Relaxed structures from a DFT study of an O vacancy near the interface of amorphous HfO2 on amorphous InGa3Zn2O8

They can include metastable forms and reference structures, such as a clean host or a free molecule. Learned potentials proposed many of the starting structures, and made any amorphous part.

A reaction's end (Ga30H2Hf40In10O159Zn20, charge +2), relaxed in HSE06:
261
Lattice="11 0 0 0 11 0 0 0 25.96" pbc="T T T"
Ga 0.835 4.871 0.115
O 0.574 1.315 0.396
Ga 1.776 9.389 0.544
O 4.189 0.022 0.654
O 4.446 5.766 0.757
O 10.235 5.875 0.942
O 0.455 8.122 0.915
Zn 4.7 1.908 0.973
O 3.403 8.477 0.969
In 9.74 2.438 1.106
O 7.743 9.995 1.231
Zn 7.262 0.88 1.648
O 1.75 5.521 1.637
Zn 7.09 8.049 1.572
O 7.108 5.838 1.664
In 9.775 9.868 1.796
Zn 5.56 4.566 1.984
O 1.065 10.383 1.965
Ga 1.367 1.281 2.144
O 6.183 2.663 2.147
Ga 4.423 9.799 2.082
O 3.095 2.048 2.202
Ga 0.522 6.79 2.289
O 8.92 7.782 2.313
O 0.481 2.992 2.366
Ga 8.853 5.759 2.352
In 3.474 6.719 2.472
O 9.233 0.909 2.571
Zn 2.429 3.861 2.618
O 9.002 3.874 2.648
O 5.758 0.041 2.829
O 5.272 7.996 2.833
O 1.784 7.775 3.262
O 4.099 4.851 3.382
Zn 7.468 3.145 3.535
O 3.322 10.216 3.522
O 10.418 5.956 3.599
Zn 4.037 1.073 3.735
Ga 1.479 9.663 3.746
Ga 10.835 4.043 3.79
O 10.369 9.622 3.883
O 1.089 0.755 4.126
Ga 6.329 7.483 4.239
O 7.788 6.254 4.295
Ga 6.694 10.599 4.307
O 1.598 4.241 4.459
In 9.313 7.888 4.455
In 9.959 0.776 4.606
O 7.351 8.941 4.598
O 10.087 2.952 5.08
O 6.535 3.663 5.072
O 7.934 0.621 5.223
O 3.583 2.348 5.158
Ga 3.266 4.436 5.157
O 3.296 6.468 5.252
O 5.41 0.176 5.57
H 4.25 6.513 5.563
O 1.476 9.191 5.588
Ga 7.028 5.256 5.72
O 5.747 6.688 5.802
In 1.853 1.363 5.97
Ga 2.406 7.776 6.12
Zn 5.193 2.76 6.204
H 4.034 8.635 6.265
O 9.754 7.904 6.464
O 10.769 0.376 6.645
Ga 4.426 10.137 6.709
Ga 10.5 3.496 6.791
O 4.179 4.403 6.807
Zn 10.961 9.386 6.821
Ga 7.014 0.379 6.873
O 1.175 2.819 7.233
O 8.03 5.114 7.225
O 10.649 5.25 7.226
O 2.959 0.058 7.284
O 6.353 1.975 7.534
Zn 5.789 7.692 7.459
Ga 9.233 6.55 7.627
O 6.001 9.757 7.647
O 9.334 2.522 7.825
O 1.955 7.416 7.816
O 8.329 10.728 8.025
Ga 9.849 0.795 8.25
O 7.59 7.483 8.293
Zn 0.936 5.843 8.463
In 7.735 3.525 8.676
Ga 4.214 4.692 8.687
O 0.483 9.746 8.716
O 4.629 6.747 8.767
Ga 7.707 9.223 8.914
Ga 2.241 10.359 8.868
Zn 1.767 2.666 8.996
Zn 5.402 1.781 9.21
O 3.761 2.9 9.161
O 10.271 6.833 9.282
O 6.017 4.593 9.386
Ga 2.944 7.394 9.442
O 3.556 9.207 9.461
O 2.506 5.45 9.613
O 1.934 0.795 9.92
O 9.874 0.953 10.104
O 7.131 2.088 10.148
In 6.353 6.557 10.112
Ga 10.86 8.628 10.079
O 9.076 9.197 10.239
O 6.463 8.914 10.336
O 4.766 0.597 10.521
O 8.863 4.156 10.489
O 1.488 7.804 10.643
O 1.156 3.154 10.738
Ga 4.855 9.814 10.726
Ga 9.552 5.857 10.752
Ga 8.265 0.93 11.042
Zn 0.49 0.403 11.114
In 3.311 1.946 11.185
O 8.099 6.824 11.181
Ga 1.905 4.765 11.458
Zn 7.35 3.499 11.655
O 3.586 3.95 11.728
O 0.015 5.306 11.703
Ga 7.955 8.783 11.709
O 5.121 6.634 11.791
O 0.211 9.568 11.877
In 10.338 3.112 12.048
O 7.633 10.657 12.197
O 4.56 9.307 12.407
O 8.402 2.059 12.533
Ga 4.76 5.038 12.53
Ga 1.212 7.992 12.531
O 0.062 1.265 12.804
O 2.162 6.274 12.849
O 2.901 0.91 12.912
O 6.271 4.135 13.003
Zn 5.727 7.954 13.2
O 1.315 3.681 13.321
O 10.636 7.372 13.401
O 7.619 8.209 13.383
Zn 10.471 10.393 13.472
Zn 3.5 10.173 13.663
O 9.739 4.169 13.818
Hf 0.285 5.483 13.884
Hf 7.451 0.774 14.113
Hf 1.628 1.898 14.106
O 2.156 8.581 14.087
O 4.344 5.232 14.37
Zn 8.966 7.432 14.545
O 5.773 2.012 14.726
O 8.994 10.668 14.704
Hf 3.21 6.888 14.751
O 4.954 7.909 14.969
Hf 5.77 4 15.067
O 0.612 10.806 15.055
O 8.506 2.107 15.349
O 6.159 10.595 15.273
O 1.69 5.633 15.386
O 3.077 2.423 15.493
O 3.334 10.557 15.541
O 7.364 5.028 15.619
O 10.106 5.92 15.616
O 0.441 2.208 15.735
Hf 9.167 4.058 15.83
Hf 9.998 0.843 16.094
Hf 4.636 0.964 16.118
O 7.99 7.872 16.159
Hf 1.597 9.436 16.173
Hf 6.199 8.836 16.433
O 2.732 7.657 16.619
O 0.023 8.087 16.706
Hf 1.86 2.985 17.144
O 5.432 3.968 17.057
O 10.981 4.102 17.077
Hf 0.698 6.178 17.088
O 10.161 10.37 17.479
O 5.977 1.209 17.61
O 5.517 7.173 17.564
O 8.475 4.265 17.747
Hf 9.162 8.485 17.739
Hf 6.876 5.6 17.824
O 9.569 1.83 17.865
O 3.527 1.865 17.877
O 4.975 9.703 17.917
O 7.522 9.687 17.886
O 2.196 10.057 17.907
O 2.196 4.819 18.018
Hf 3.713 8.073 18.444
O 1.09 1.759 18.539
O 8.267 6.838 18.694
Hf 5.294 2.826 18.803
Hf 10.085 3.643 18.92
O 10.778 5.756 18.927
O 1.685 7.506 19.006
Hf 10.101 0.415 19.23
Hf 6.427 10.926 19.193
Hf 2.698 0.492 19.302
O 6.153 4.72 19.468
O 10.15 8.429 19.549
O 3.863 6.425 19.657
O 6.926 2.086 19.808
Hf 1.8 5.616 19.92
O 4.644 0.938 19.983
O 3.299 9.408 20.098
O 8.384 10.803 20.087
O 0.801 10.779 20.162
O 0.768 3.887 20.33
O 8.915 4.525 20.333
O 9.921 2.062 20.435
O 4.205 3.449 20.431
Hf 9.47 6.516 20.452
Hf 0.98 8.773 20.503
O 6.153 9.756 20.901
O 2.386 1.577 21.125
Hf 4.737 5.336 21.182
Hf 7.551 3.316 21.257
O 0.408 6.789 21.282
O 8.063 7.702 21.331
Hf 0.593 2.272 21.514
O 2.672 5.623 21.752
Hf 8.114 9.651 21.77
Hf 4.393 9.069 21.857
O 10.281 9.473 21.93
Hf 4.217 2.009 21.977
O 6.619 4.952 22.02
O 5.28 7.202 22.009
O 2.274 8.458 22.143
O 6.211 2.188 22.523
O 4.275 10.981 22.537
O 9.108 5.783 22.572
O 8.675 2.812 22.888
O 4.213 3.967 22.895
Hf 7.206 6.739 22.954
O 0.501 3.455 23.127
Hf 1.613 6.796 23.054
O 0.433 0.943 23.229
O 7.083 8.796 23.41
O 8.677 10.758 23.476
Hf 10.68 10.16 23.726
Hf 9.687 4.321 23.788
O 3.153 1.718 24.032
O 0.35 8.225 24.001
O 4.195 8.93 24.017
Hf 7.077 2.28 24.401
O 3.044 6.356 24.436
O 0.26 5.813 24.502
O 5.724 6.006 24.48
Hf 3.916 10.877 24.551
O 6.086 0.371 24.74
Hf 1.255 2.159 24.679
Hf 4.093 4.496 24.75
O 8.349 6.881 24.823
O 8.021 4.038 24.961
O 1.894 10.325 24.956
Hf 7.492 9.966 25.061
O 5.402 3.069 25.436
Hf 10.167 7.399 25.395
Hf 4.554 7.479 25.351
O 10.644 3.505 25.52
O 2.302 3.816 25.484
O 9.636 9.478 25.5
Zn 7.186 5.549 25.741
O 8.21 1.442 25.922
O 6.169 8.501 25.913

A reaction's end (Ga30H2Hf40In10O159Zn20, charge +2), relaxed in HSE06:
261
Lattice="11 0 0 0 11 0 0 0 25.96" pbc="T T T"
Ga 0.928 4.849 0.128
O 0.715 1.37 0.422
Ga 1.872 9.398 0.547
O 4.309 0.015 0.694
O 4.531 5.76 0.776
O 0.559 8.116 0.836
O 10.332 5.83 0.94
Zn 4.807 1.899 1.017
O 3.489 8.472 0.966
In 9.818 2.469 1.097
O 7.781 9.986 1.253
Zn 7.225 8.007 1.546
Zn 7.33 0.871 1.629
O 7.21 5.86 1.65
O 1.849 5.503 1.668
In 9.858 9.858 1.744
Zn 5.695 4.578 2.022
O 1.157 10.405 1.955
Ga 4.566 9.766 2.094
Ga 1.48 1.312 2.151
O 6.271 2.641 2.154
Ga 0.557 6.774 2.219
O 9.12 7.748 2.239
O 3.235 2.034 2.334
O 0.622 3.033 2.415
Ga 8.934 5.647 2.377
O 9.405 0.88 2.46
In 3.531 6.79 2.485
O 8.998 3.783 2.604
Zn 2.623 3.881 2.689
O 5.387 8.023 2.79
O 5.819 0.037 2.979
O 1.756 7.802 3.188
O 4.223 4.967 3.432
O 3.398 10.094 3.519
Zn 7.612 2.863 3.612
O 10.553 5.875 3.601
Ga 1.53 9.638 3.715
Zn 4.077 0.937 3.775
Ga 0.124 4.069 3.886
O 10.44 9.651 3.852
O 1.243 0.776 4.129
O 7.932 6.239 4.201
Ga 6.431 7.506 4.205
In 9.451 7.857 4.379
O 7.559 8.923 4.449
Ga 6.909 10.603 4.36
In 10.132 0.816 4.469
O 1.889 4.126 4.591
O 8.062 1.024 4.887
O 6.575 3.611 5.029
O 10.223 2.981 5.057
Ga 3.384 5.024 5.201
O 3.252 6.81 5.163
H 4.132 9.287 5.203
Ga 7.158 5.206 5.564
O 5.838 6.551 5.628
O 1.45 9.254 5.589
O 3.959 1.434 5.672
H 4.463 8.961 5.809
O 6.145 10.841 5.987
In 1.837 1.183 6.09
Ga 2.192 7.753 6.146
Zn 5.125 2.949 6.177
O 9.819 7.809 6.408
O 10.74 0.349 6.566
Ga 7.517 1.021 6.731
Ga 10.443 3.379 6.835
O 4.102 4.466 6.823
Zn 10.876 9.383 6.775
Ga 4.645 0.001 6.977
O 7.884 5.212 7.245
O 1.073 2.645 7.321
O 10.49 5.112 7.362
Zn 5.68 7.069 7.394
O 2.865 10.826 7.371
O 6.33 2.203 7.514
O 9.082 2.31 7.6
Ga 9.081 6.631 7.633
O 8.318 10.733 7.827
O 1.805 7.438 7.86
O 7.367 7.698 8.136
Ga 9.901 0.628 8.281
Zn 0.782 5.836 8.511
O 5.598 10.493 8.498
In 7.658 3.577 8.672
O 0.299 9.851 8.713
Ga 4.152 4.625 8.784
O 4.474 6.676 8.803
Ga 7.307 9.456 8.807
Ga 2.14 10.259 8.958
Zn 1.762 2.61 9.053
O 3.767 2.814 9.136
Zn 5.468 1.504 9.241
O 10.095 6.891 9.246
O 5.965 4.66 9.458
Ga 2.782 7.352 9.509
O 2.373 5.43 9.646
O 3.368 9.123 9.693
O 1.937 0.744 9.977
O 9.879 1.018 10.088
O 7.145 2.059 10.096
Ga 10.626 8.704 10.068
O 8.852 9.335 10.124
In 6.224 6.642 10.189
O 8.787 4.165 10.433
O 6.329 8.862 10.398
O 1.228 7.787 10.616
Ga 9.463 5.863 10.732
Ga 4.771 9.873 10.737
O 4.817 0.684 10.845
O 1.109 3.12 10.77
Ga 8.268 0.929 11.036
O 8.038 6.866 11.141
Zn 0.479 0.452 11.175
In 3.292 1.963 11.242
Ga 1.821 4.746 11.499
Zn 7.241 3.475 11.601
O 3.541 3.981 11.69
O 10.906 5.281 11.692
Ga 7.858 8.831 11.658
O 5.004 6.655 11.853
O 0.045 9.598 11.861
In 10.253 3.132 12.056
O 7.606 10.69 12.207
O 4.49 9.334 12.436
O 8.342 2.094 12.509
Ga 1.084 8.011 12.507
Ga 4.7 5.038 12.555
O 10.957 1.292 12.84
O 2.066 6.293 12.819
O 2.753 0.902 12.928
O 6.223 4.139 12.992
Zn 5.662 8.015 13.215
O 1.272 3.715 13.319
O 7.557 8.233 13.342
O 10.537 7.373 13.394
Zn 10.371 10.413 13.486
Zn 3.411 10.194 13.661
O 9.694 4.173 13.84
Hf 0.219 5.505 13.894
Hf 7.383 0.794 14.109
Hf 1.537 1.924 14.124
O 2.06 8.588 14.063
O 4.287 5.23 14.389
Zn 8.885 7.46 14.519
O 5.706 2.026 14.733
Hf 3.156 6.916 14.725
O 8.909 10.673 14.726
O 4.905 7.912 14.989
Hf 5.744 4.016 15.072
O 0.542 10.817 15.062
O 6.106 10.608 15.269
O 8.442 2.119 15.35
O 1.65 5.658 15.371
O 3 2.404 15.511
O 3.279 10.554 15.55
O 7.344 5.037 15.626
O 10.081 5.917 15.639
O 0.356 2.228 15.751
Hf 9.149 4.054 15.849
Hf 9.929 0.846 16.101
Hf 4.592 0.957 16.131
O 7.961 7.879 16.155
Hf 1.547 9.454 16.181
Hf 6.168 8.85 16.428
O 2.693 7.67 16.605
O 10.991 8.089 16.713
O 5.409 3.977 17.055
O 10.972 4.111 17.099
Hf 0.688 6.188 17.092
Hf 1.826 2.979 17.163
O 10.139 10.375 17.485
O 5.961 1.219 17.605
O 5.501 7.194 17.573
Hf 9.142 8.487 17.741
O 8.456 4.271 17.761
Hf 6.867 5.62 17.818
O 9.542 1.838 17.875
O 3.508 1.868 17.894
O 4.939 9.73 17.892
O 7.497 9.693 17.88
O 2.154 10.055 17.924
O 2.196 4.817 18.014
Hf 3.698 8.081 18.432
O 1.063 1.743 18.558
O 8.267 6.843 18.692
Hf 5.292 2.837 18.8
Hf 10.073 3.648 18.931
O 10.782 5.756 18.938
O 1.683 7.5 18.997
Hf 10.119 0.425 19.23
Hf 6.433 10.943 19.191
Hf 2.707 0.48 19.317
O 6.131 4.744 19.455
O 10.16 8.429 19.541
O 3.862 6.441 19.665
O 6.931 2.097 19.801
Hf 1.812 5.612 19.92
O 4.658 0.935 19.986
O 3.305 9.414 20.092
O 8.393 10.807 20.078
O 0.807 10.789 20.194
O 0.776 3.88 20.324
O 8.914 4.535 20.337
O 9.912 2.069 20.447
O 4.218 3.445 20.438
Hf 9.493 6.518 20.454
Hf 0.99 8.77 20.499
O 6.167 9.747 20.888
O 2.414 1.575 21.132
Hf 4.767 5.335 21.171
Hf 7.587 3.292 21.268
O 0.438 6.791 21.283
O 8.076 7.691 21.322
Hf 0.612 2.258 21.503
O 2.693 5.602 21.75
Hf 8.124 9.641 21.754
Hf 4.413 9.057 21.857
O 10.291 9.459 21.91
Hf 4.252 2.004 21.982
O 6.657 4.941 22.007
O 5.307 7.192 22.016
O 2.312 8.451 22.137
O 6.254 2.172 22.528
O 4.312 10.968 22.54
O 9.153 5.777 22.573
O 8.722 2.805 22.895
O 4.265 3.967 22.897
Hf 7.245 6.724 22.953
O 0.553 3.441 23.113
Hf 1.669 6.785 23.055
O 0.471 0.928 23.233
O 7.126 8.783 23.407
O 8.706 10.749 23.459
Hf 10.695 10.151 23.698
Hf 9.749 4.315 23.785
O 3.229 1.716 24.024
O 0.376 8.221 23.97
O 4.254 8.925 24.026
Hf 7.144 2.267 24.405
O 3.108 6.349 24.437
O 0.331 5.801 24.504
O 5.79 5.989 24.478
Hf 3.997 10.874 24.56
O 6.145 0.359 24.736
Hf 1.333 2.147 24.662
Hf 4.17 4.486 24.756
O 8.41 6.869 24.818
O 8.097 4.021 24.975
O 1.989 10.347 24.971
Hf 7.54 9.951 25.06
O 5.471 3.052 25.442
Hf 10.232 7.383 25.381
Hf 4.621 7.463 25.357
O 10.725 3.495 25.505
O 2.381 3.801 25.485
O 9.677 9.474 25.49
Zn 7.253 5.533 25.735
O 8.283 1.416 25.901
O 6.249 8.478 25.907
